Relaxed structures from a DFT study of the gas-phase protolysis Cu(Me-amd) + N2H4 → Cu(NH2NH) + HMe-amd; HMe-amd: N,N'-dimethylacetamidine, Me-amd: N,N'-dimethylacetamidinate

They can include metastable forms and fragments. Learned potentials proposed many of the starting structures.

The reactants' complex (4 C, 1 Cu, 13 H and 4 N atoms, singlet), relaxed in ωB97X-D3(BJ):
22
pbc="F F F"
Cu 0.672 0.759 1.525
C -0.482 -2.062 1.886
H -0.183 -1.907 2.932
H 0.039 -2.974 1.533
H -1.566 -2.289 1.89
N -0.149 -0.883 1.12
C -0.417 -0.813 -0.199
C -1.087 -2 -0.862
H -1.255 -1.845 -1.934
H -2.057 -2.204 -0.384
H -0.47 -2.903 -0.734
N -0.08 0.285 -0.833
C -0.347 0.417 -2.251
H 0.006 1.404 -2.594
H 0.177 -0.334 -2.874
H -1.424 0.365 -2.508
N 1.681 2.749 -0.003
H 1.394 3.681 -0.28
H 1.106 2.055 -0.492
N 1.42 2.559 1.402
H 2.286 2.716 1.906
H 0.735 3.223 1.754
